Relaxed surfaces of Ca3MgIn2 (Cmmm)

Miller indices refer to the conventional cell with roughly a = 5.4 Å, b = 16.4 Å, c = 3.9 Å. A slab's termination, or an adsorbate's site, needn't be the most stable one. Unless it was free, the lattice is the bulk crystal's, which may come from another functional.

A (010) slab (3 Ca, 2 In and 1 Mg atoms), relaxed in RPBE:
6
Lattice="3.9636 0 0 0 5.5632 0 0 0 20.7715" pbc="T T F"
Ca 0 0 7.473
In 1.982 2.782 7.69
Mg 1.982 0 10.386
Ca 0 2.782 10.386
In 1.982 2.782 13.082
Ca 0 0 13.299

A (010) slab with N added as an adsorbate (6 Ca, 4 In, 2 Mg and 1 N atoms), relaxed in RPBE with the first 8 atoms held:
13
Lattice="3.9636 5.5632 0 -3.9636 5.5632 0 0 0 20.7715" pbc="T T F"
Ca 0 0 6.223
Ca 0 5.563 6.223
In -1.982 2.782 6.44
In 1.982 2.782 6.44
Ca 0 2.782 9.136
Mg -1.982 5.563 9.136
Mg 1.982 5.563 9.136
Ca 0 8.345 9.136
In 1.982 2.782 11.536
In -1.982 2.782 11.949
Ca 0 0 12.54
Ca 0 5.563 12.54
N 1.982 2.782 13.557

A (010) slab with N added as an adsorbate (6 Ca, 4 In, 2 Mg and 1 N atoms), relaxed in RPBE with the first 8 atoms held:
13
Lattice="3.9636 5.5632 0 -3.9636 5.5632 0 0 0 20.7715" pbc="T T F"
Ca 0 0 6.223
Ca 0 5.563 6.223
In -1.982 2.782 6.44
In 1.982 2.782 6.44
Ca 0 2.782 9.136
Mg -1.982 5.563 9.136
Mg 1.982 5.563 9.136
Ca 0 8.345 9.136
N -1.982 7.17 10.604
Ca 0.2 0.608 11.824
In -1.982 3.291 11.784
In 1.982 3.575 11.752
Ca -0.2 6.171 11.824

A (010) slab (6 Ca, 4 In and 2 Mg atoms), relaxed in RPBE with the first 8 atoms held:
12
Lattice="3.9636 5.5632 0 -3.9636 5.5632 0 0 0 20.7715" pbc="T T F"
Ca 0 0 6.223
Ca 0 5.563 6.223
In -1.982 2.782 6.44
In 1.982 2.782 6.44
Ca 0 2.782 9.136
Mg -1.982 5.563 9.136
Mg 1.982 5.563 9.136
Ca 0 8.345 9.136
In -1.982 2.782 11.824
In 1.982 2.782 11.827
Ca 0 0 12.024
Ca 0 5.563 12.024

A (100) slab with N added as an adsorbate (18 Ca, 12 In, 6 Mg and 1 N atoms), relaxed in RPBE with the first 24 atoms held:
37
Lattice="7.9273 0 0 0 16.7376 0 0 0 20.5832" pbc="T T F"
Ca 0 0 6.15
Ca 3.964 0 6.15
Ca 0 5.41 6.239
Ca 3.964 5.41 6.239
Mg 1.982 8.369 6.23
Mg 5.945 8.369 6.23
Ca 0 11.327 6.239
Ca 3.964 11.327 6.239
In 1.982 2.701 6.311
In 5.945 2.701 6.311
In 1.982 14.036 6.311
In 5.945 14.036 6.311
Mg 1.982 0 9.042
Mg 5.945 0 9.042
Ca 0 2.812 9.042
Ca 3.964 2.812 9.042
In 1.982 5.613 9.042
In 5.945 5.613 9.042
Ca 0 8.369 9.042
Ca 3.964 8.369 9.042
In 1.982 11.125 9.042
In 5.945 11.125 9.042
Ca 0 13.926 9.042
Ca 3.964 13.926 9.042
N 3.964 8.369 11.577
Mg 1.906 8.369 11.681
Mg 6.022 8.369 11.681
In 2.18 2.851 11.836
In 5.747 2.851 11.836
Ca 0 5.36 11.829
Ca 3.964 5.946 11.776
Ca 3.964 10.792 11.776
Ca 0 11.377 11.829
In 2.18 13.886 11.836
In 5.747 13.886 11.836
Ca 0 0 11.893
Ca 3.964 0 11.915

A (131) slab with N added as an adsorbate (9 Ca, 6 In, 3 Mg and 1 N atoms), relaxed in RPBE with the first 12 atoms held:
19
Lattice="6.8308 0 0 0.0345 9.6687 0 0 0 20.7177" pbc="T T F"
Ca 6.734 4.688 6.232
In 5.836 1.417 6.285
Ca 2.381 1.701 6.307
In 3.317 4.946 6.34
Ca 4.49 8.057 6.278
Mg 1.044 8.099 6.445
Ca 4.512 3.142 8.999
In 1.059 3.286 9.112
Ca 2.265 6.435 9.109
Mg 5.681 6.435 9.109
In 3.472 9.585 9.106
Ca 6.815 0.06 9.219
N 2.516 6.354 11.621
Mg 3.818 4.762 11.742
Ca 2.235 1.561 11.85
In 1.051 8.128 11.829
Ca 0.584 5.017 11.943
Ca 4.271 7.924 11.909
In 5.647 2.059 12.013

A (131) slab with N added as an adsorbate (9 Ca, 6 In, 3 Mg and 1 N atoms), relaxed in RPBE with the first 12 atoms held:
19
Lattice="6.8308 0 0 0.0345 9.6687 0 0 0 20.7177" pbc="T T F"
Ca 6.734 4.688 6.232
In 5.836 1.417 6.285
Ca 2.381 1.701 6.307
In 3.317 4.946 6.34
Ca 4.49 8.057 6.278
Mg 1.044 8.099 6.445
Ca 4.512 3.142 8.999
In 1.059 3.286 9.112
Ca 2.265 6.435 9.109
Mg 5.681 6.435 9.109
In 3.472 9.585 9.106
Ca 6.815 0.06 9.219
N 4.188 3.533 11.331
Mg 2.844 4.931 11.807
Ca 3.066 1.703 11.882
Ca 4.452 7.981 11.948
Ca 6.216 4.065 11.998
In 0.873 7.396 11.959
In 6.672 0.642 12.658

A (131) slab with N added as an adsorbate (9 Ca, 6 In, 3 Mg and 1 N atoms), relaxed in RPBE with the first 12 atoms held:
19
Lattice="6.8308 0 0 0.0345 9.6687 0 0 0 20.7177" pbc="T T F"
Ca 6.734 4.688 6.232
In 5.836 1.417 6.285
Ca 2.381 1.701 6.307
In 3.317 4.946 6.34
Ca 4.49 8.057 6.278
Mg 1.044 8.099 6.445
Ca 4.512 3.142 8.999
In 1.059 3.286 9.112
Ca 2.265 6.435 9.109
Mg 5.681 6.435 9.109
In 3.472 9.585 9.106
Ca 6.815 0.06 9.219
N 4.393 5.594 10.644
Mg 2.913 4.574 11.638
Ca 6.249 4.659 11.744
Ca 4.296 7.685 11.761
In 0.85 7.823 11.797
In 5.351 1.312 11.903
Ca 1.992 1.313 11.983

A (131) slab (9 Ca, 6 In and 3 Mg atoms), relaxed in RPBE with the first 12 atoms held:
18
Lattice="6.8308 0 0 0.0345 9.6687 0 0 0 20.7177" pbc="T T F"
Ca 6.734 4.688 6.232
In 5.836 1.417 6.285
Ca 2.381 1.701 6.307
In 3.317 4.946 6.34
Ca 4.49 8.057 6.278
Mg 1.044 8.099 6.445
Ca 4.512 3.142 8.999
In 1.059 3.286 9.112
Ca 2.265 6.435 9.109
Mg 5.681 6.435 9.109
In 3.472 9.585 9.106
Ca 6.815 0.06 9.219
Mg 3.494 4.774 11.778
Ca 2.121 1.506 11.919
In 5.505 1.793 11.926
Ca 0.049 4.824 11.945
In 1.22 7.938 11.871
Ca 4.634 8.186 11.988

A (010) slab with H added as an adsorbate (6 Ca, 1 H, 4 In and 2 Mg atoms), relaxed in RPBE with the first 8 atoms held:
13
Lattice="3.9636 5.5632 0 -3.9636 5.5632 0 0 0 20.7715" pbc="T T F"
Ca 0 0 6.223
Ca 0 5.563 6.223
In -1.982 2.782 6.44
In 1.982 2.782 6.44
Ca 0 2.782 9.136
Mg -1.982 5.563 9.136
Mg 1.982 5.563 9.136
Ca 0 8.345 9.136
In 1.801 8.123 11.813
In -1.72 8.238 11.873
Ca -0.069 5.322 12.096
Ca -3.872 5.574 12.095
H -1.915 6.491 12.967

A (010) slab with H added as an adsorbate (6 Ca, 1 H, 4 In and 2 Mg atoms), relaxed in RPBE with the first 8 atoms held:
13
Lattice="3.9636 5.5632 0 -3.9636 5.5632 0 0 0 20.7715" pbc="T T F"
Ca 0 0 6.223
Ca 0 5.563 6.223
In -1.982 2.782 6.44
In 1.982 2.782 6.44
Ca 0 2.782 9.136
Mg -1.982 5.563 9.136
Mg 1.982 5.563 9.136
Ca 0 8.345 9.136
In -1.982 2.959 11.709
In -1.982 8.167 11.709
Ca 0.142 5.563 12.179
Ca 3.822 5.563 12.179
H 1.982 5.563 13.321

A (010) slab with H added as an adsorbate (6 Ca, 1 H, 4 In and 2 Mg atoms), relaxed in RPBE with the first 8 atoms held:
13
Lattice="3.9636 5.5632 0 -3.9636 5.5632 0 0 0 20.7715" pbc="T T F"
Ca 0 0 6.223
Ca 0 5.563 6.223
In -1.982 2.782 6.44
In 1.982 2.782 6.44
Ca 0 2.782 9.136
Mg -1.982 5.563 9.136
Mg 1.982 5.563 9.136
Ca 0 8.345 9.136
In 1.982 2.782 11.726
In -1.982 2.782 11.767
Ca 0 0 12
Ca 0 5.563 12
H 1.982 2.782 13.553

A (010) slab (6 Ca, 4 In and 2 Mg atoms), relaxed in RPBE with the first 8 atoms held:
12
Lattice="3.9636 5.5632 0 -3.9636 5.5632 0 0 0 20.7715" pbc="T T F"
Ca 0 0 6.223
Ca 0 5.563 6.223
In -1.982 2.782 6.44
In 1.982 2.782 6.44
Ca 0 2.782 9.136
Mg -1.982 5.563 9.136
Mg 1.982 5.563 9.136
Ca 0 8.345 9.136
In -1.719 8.376 11.881
In 1.718 8.376 11.881
Ca 0.001 0.192 12.061
Ca 0 5.423 12.057

A (010) slab with OH added as an adsorbate (6 Ca, 1 H, 4 In, 2 Mg and 1 O atoms), relaxed in RPBE with the first 8 atoms held:
14
Lattice="3.9636 5.5632 0 -3.9636 5.5632 0 0 0 20.7715" pbc="T T F"
Ca 0 0 6.223
Ca 0 5.563 6.223
In -1.982 2.782 6.44
In 1.982 2.782 6.44
Ca 0 2.782 9.136
Mg -1.982 5.563 9.136
Mg 1.982 5.563 9.136
Ca 0 8.345 9.136
In 1.981 3.053 11.68
In 1.982 8.085 11.681
Ca -3.79 5.566 12.264
Ca -0.174 5.567 12.264
O -1.982 5.66 13.578
H -1.982 5.954 14.501

A (100) slab with OH added as an adsorbate (18 Ca, 1 H, 12 In, 6 Mg and 1 O atoms), relaxed in RPBE with the first 24 atoms held:
38
Lattice="7.9273 0 0 0 16.7376 0 0 0 20.5832" pbc="T T F"
Ca 0 0 6.15
Ca 3.964 0 6.15
Ca 0 5.41 6.239
Ca 3.964 5.41 6.239
Mg 1.982 8.369 6.23
Mg 5.945 8.369 6.23
Ca 0 11.327 6.239
Ca 3.964 11.327 6.239
In 1.982 2.701 6.311
In 5.945 2.701 6.311
In 1.982 14.036 6.311
In 5.945 14.036 6.311
Mg 1.982 0 9.042
Mg 5.945 0 9.042
Ca 0 2.812 9.042
Ca 3.964 2.812 9.042
In 1.982 5.613 9.042
In 5.945 5.613 9.042
Ca 0 8.369 9.042
Ca 3.964 8.369 9.042
In 1.982 11.125 9.042
In 5.945 11.125 9.042
Ca 0 13.926 9.042
Ca 3.964 13.926 9.042
In 5.942 2.474 11.691
In 1.986 2.64 11.806
Mg 1.963 8.201 11.812
Ca 3.969 11.157 11.837
Ca 7.923 11.169 11.838
In 1.986 13.854 11.81
In 5.942 13.855 11.787
Ca 4.059 5.333 11.929
Ca 7.831 5.319 11.933
Mg 5.966 8.163 11.906
Ca 0.016 16.603 11.925
Ca 3.948 16.603 11.926
O 5.947 6.342 12.969
H 5.947 6.435 13.938

A (131) slab with H added as an adsorbate (9 Ca, 1 H, 6 In and 3 Mg atoms), relaxed in RPBE with the first 12 atoms held:
19
Lattice="6.8308 0 0 0.0345 9.6687 0 0 0 20.7177" pbc="T T F"
Ca 6.734 4.688 6.232
In 5.836 1.417 6.285
Ca 2.381 1.701 6.307
In 3.317 4.946 6.34
Ca 4.49 8.057 6.278
Mg 1.044 8.099 6.445
Ca 4.512 3.142 8.999
In 1.059 3.286 9.112
Ca 2.265 6.435 9.109
Mg 5.681 6.435 9.109
In 3.472 9.585 9.106
Ca 6.815 0.06 9.219
In 5.308 1.635 11.854
Mg 3.277 4.605 11.856
In 1.071 7.848 11.855
Ca 1.975 1.502 11.993
Ca 6.792 4.671 11.966
Ca 4.484 8.088 11.993
H 1.837 3.67 12.835

A (131) slab with H added as an adsorbate (9 Ca, 1 H, 6 In and 3 Mg atoms), relaxed in RPBE with the first 12 atoms held:
19
Lattice="6.8308 0 0 0.0345 9.6687 0 0 0 20.7177" pbc="T T F"
Ca 6.734 4.688 6.232
In 5.836 1.417 6.285
Ca 2.381 1.701 6.307
In 3.317 4.946 6.34
Ca 4.49 8.057 6.278
Mg 1.044 8.099 6.445
Ca 4.512 3.142 8.999
In 1.059 3.286 9.112
Ca 2.265 6.435 9.109
Mg 5.681 6.435 9.109
In 3.472 9.585 9.106
Ca 6.815 0.06 9.219
In 1.42 8.042 11.815
Ca 2.255 1.601 11.901
In 5.64 1.827 11.909
Mg 3.639 4.97 11.853
Ca 0.075 4.944 12
Ca 4.804 8.151 12.067
H 5.026 5.964 12.86

A (131) slab with OH added as an adsorbate (9 Ca, 1 H, 6 In, 3 Mg and 1 O atoms), relaxed in RPBE with the first 12 atoms held:
20
Lattice="6.8308 0 0 0.0345 9.6687 0 0 0 20.7177" pbc="T T F"
Ca 6.734 4.688 6.232
In 5.836 1.417 6.285
Ca 2.381 1.701 6.307
In 3.317 4.946 6.34
Ca 4.49 8.057 6.278
Mg 1.044 8.099 6.445
Ca 4.512 3.142 8.999
In 1.059 3.286 9.112
Ca 2.265 6.435 9.109
Mg 5.681 6.435 9.109
In 3.472 9.585 9.106
Ca 6.815 0.06 9.219
In 5.286 1.595 11.819
Mg 3.318 4.597 11.872
In 1.03 7.858 11.85
Ca 1.952 1.485 12.014
Ca 6.79 4.663 11.979
Ca 4.458 8.07 11.998
O 1.815 3.643 13.005
H 1.935 3.71 13.967

A (131) slab with OH added as an adsorbate (9 Ca, 1 H, 6 In, 3 Mg and 1 O atoms), relaxed in RPBE with the first 12 atoms held:
20
Lattice="6.8308 0 0 0.0345 9.6687 0 0 0 20.7177" pbc="T T F"
Ca 6.734 4.688 6.232
In 5.836 1.417 6.285
Ca 2.381 1.701 6.307
In 3.317 4.946 6.34
Ca 4.49 8.057 6.278
Mg 1.044 8.099 6.445
Ca 4.512 3.142 8.999
In 1.059 3.286 9.112
Ca 2.265 6.435 9.109
Mg 5.681 6.435 9.109
In 3.472 9.585 9.106
Ca 6.815 0.06 9.219
In 1.457 8.091 11.783
Ca 2.269 1.626 11.904
In 5.671 1.829 11.913
Mg 3.616 4.973 11.884
Ca 0.083 4.967 12.019
Ca 4.831 8.162 12.095
O 5.049 5.994 13.055
H 4.931 5.887 14.014

A (010) slab with CaMg beyond the crystal's formula (4 Ca, 2 In and 2 Mg atoms), relaxed in r2SCAN:
8
Lattice="3.8807 0 0 0 5.4544 0 0 0 23.2334" pbc="T T F"
Ca 0 0 7.319
Mg 1.94 2.727 7.719
In 1.94 0 9.897
Ca 0 2.727 10.451
Ca 0 0 12.783
In 1.94 2.727 13.336
Mg 1.94 0 15.515
Ca 0 2.727 15.914

A (010) slab with Ca2Mg2 beyond the crystal's formula (5 Ca, 2 In and 3 Mg atoms), relaxed in r2SCAN:
10
Lattice="3.8807 0 0 0 5.4544 0 0 0 26.2247" pbc="T T F"
Mg 1.94 0 7.531
Ca 0 2.727 7.701
Ca 0 0 10.33
In 1.94 2.727 10.394
Mg 1.94 0 13.112
Ca 0 2.727 13.112
In 1.94 2.727 15.831
Ca 0 0 15.895
Ca 0 2.727 18.524
Mg 1.94 0 18.694

A (010) slab with Ca2 beyond the crystal's formula (14 Ca, 8 In and 4 Mg atoms), relaxed in r2SCAN:
26
Lattice="3.8807 0 0 0 10.9089 0 0 0 31.4469" pbc="T T F"
Mg 1.94 2.727 7.548
Ca 0 5.602 7.546
Ca 0 10.762 7.546
In 1.94 0.044 10.079
In 1.94 5.411 10.079
Ca 0 2.727 10.34
Ca 0 8.182 10.339
Ca 0 5.462 12.875
Ca 0 10.902 12.875
In 1.94 2.727 13.094
In 1.94 8.182 13.13
Ca 0 2.727 15.723
Mg 1.94 5.481 15.723
Ca 0 8.182 15.723
Mg 1.94 10.883 15.723
In 1.94 8.182 18.317
In 1.94 2.727 18.352
Ca 0 5.462 18.572
Ca 0 10.902 18.572
Ca 0 2.727 21.106
Ca 0 8.182 21.108
In 1.94 0.044 21.368
In 1.94 5.411 21.368
Mg 1.94 2.727 23.899
Ca 0 5.602 23.9
Ca 0 10.762 23.9

A (010) slab with Ca2In2 beyond the crystal's formula (8 Ca, 6 In and 2 Mg atoms), relaxed in r2SCAN:
16
Lattice="3.8807 0 0 0 10.9089 0 0 0 23.2334" pbc="T T F"
Ca 0 5.779 7.307
Ca 0 10.827 7.395
Mg 1.94 2.865 7.581
In 1.94 8.294 7.838
In 1.94 5.441 9.9
In 1.94 0.01 10.021
Ca 0 2.721 10.343
Ca 0 8.19 10.507
Ca 0 5.446 12.727
Ca 0 0.006 12.891
In 1.94 2.717 13.213
In 1.94 8.195 13.334
In 1.94 5.342 15.396
Mg 1.94 10.771 15.653
Ca 0 2.809 15.838
Ca 0 7.857 15.926

A (010) slab (6 Ca, 4 In and 2 Mg atoms), relaxed in r2SCAN:
12
Lattice="3.8807 0 0 0 5.4544 0 0 0 28.9102" pbc="T T F"
Ca 0 0 7.323
In 1.94 2.727 7.843
Mg 1.94 0 10.051
Ca 0 2.727 10.47
Ca 0 0 13.06
In 1.94 2.727 13.179
In 1.94 0 15.731
Ca 0 2.727 15.85
Ca 0 0 18.44
Mg 1.94 2.727 18.859
In 1.94 0 21.067
Ca 0 2.727 21.588

A (010) slab with Ca4In2 beyond the crystal's formula (10 Ca, 6 In and 2 Mg atoms), relaxed in r2SCAN:
18
Lattice="3.8807 0 0 0 10.9089 0 0 0 26.2247" pbc="T T F"
Ca 0 2.521 7.72
Ca 0 8.387 7.72
In 1.94 0 7.847
Ca 0 5.454 10.089
In 1.94 2.745 10.392
In 1.94 8.163 10.392
Ca 0 0 10.561
Mg 1.94 5.454 12.849
Ca 0 2.727 13.112
Ca 0 8.182 13.112
Mg 1.94 0 13.376
Ca 0 5.454 15.664
In 1.94 2.709 15.833
In 1.94 8.2 15.833
Ca 0 0 16.136
In 1.94 5.454 18.378
Ca 0 2.933 18.505
Ca 0 7.976 18.505

A (010) slab with CaMg beyond the crystal's formula (10 Ca, 6 In and 4 Mg atoms), relaxed in r2SCAN:
20
Lattice="3.8807 0 0 0 10.9089 0 0 0 26.2247" pbc="T T F"
Mg 1.94 5.454 7.296
Ca 0 2.528 7.638
Ca 0 8.381 7.638
In 1.94 0 7.927
Ca 0 5.454 10.075
In 1.94 2.729 10.385
In 1.94 8.18 10.385
Ca 0 0 10.576
Mg 1.94 5.454 12.837
Ca 0 2.727 13.112
Ca 0 8.182 13.112
Mg 1.94 0 13.387
Ca 0 5.454 15.648
In 1.94 2.726 15.84
In 1.94 8.183 15.84
Ca 0 0 16.149
In 1.94 5.454 18.298
Ca 0 2.927 18.586
Ca 0 7.982 18.586
Mg 1.94 0 18.929

A (010) slab with Ca6In2 beyond the crystal's formula (12 Ca, 6 In and 2 Mg atoms), relaxed in r2SCAN:
20
Lattice="3.8807 0 0 0 10.9089 0 0 0 31.4469" pbc="T T F"
Ca 0 0 7.618
In 1.94 0 10.057
Ca 0 2.649 10.377
Ca 0 8.26 10.377
Ca 0 0 12.91
Ca 0 5.454 12.928
In 1.94 2.767 13.049
In 1.94 8.142 13.049
Mg 1.94 0 15.725
Ca 0 2.727 15.723
Mg 1.94 5.454 15.721
Ca 0 8.182 15.723
In 1.94 2.688 18.398
In 1.94 8.221 18.398
Ca 0 0 18.519
Ca 0 5.454 18.537
Ca 0 2.805 21.07
Ca 0 8.103 21.07
In 1.94 5.454 21.39
Ca 0 5.454 23.828
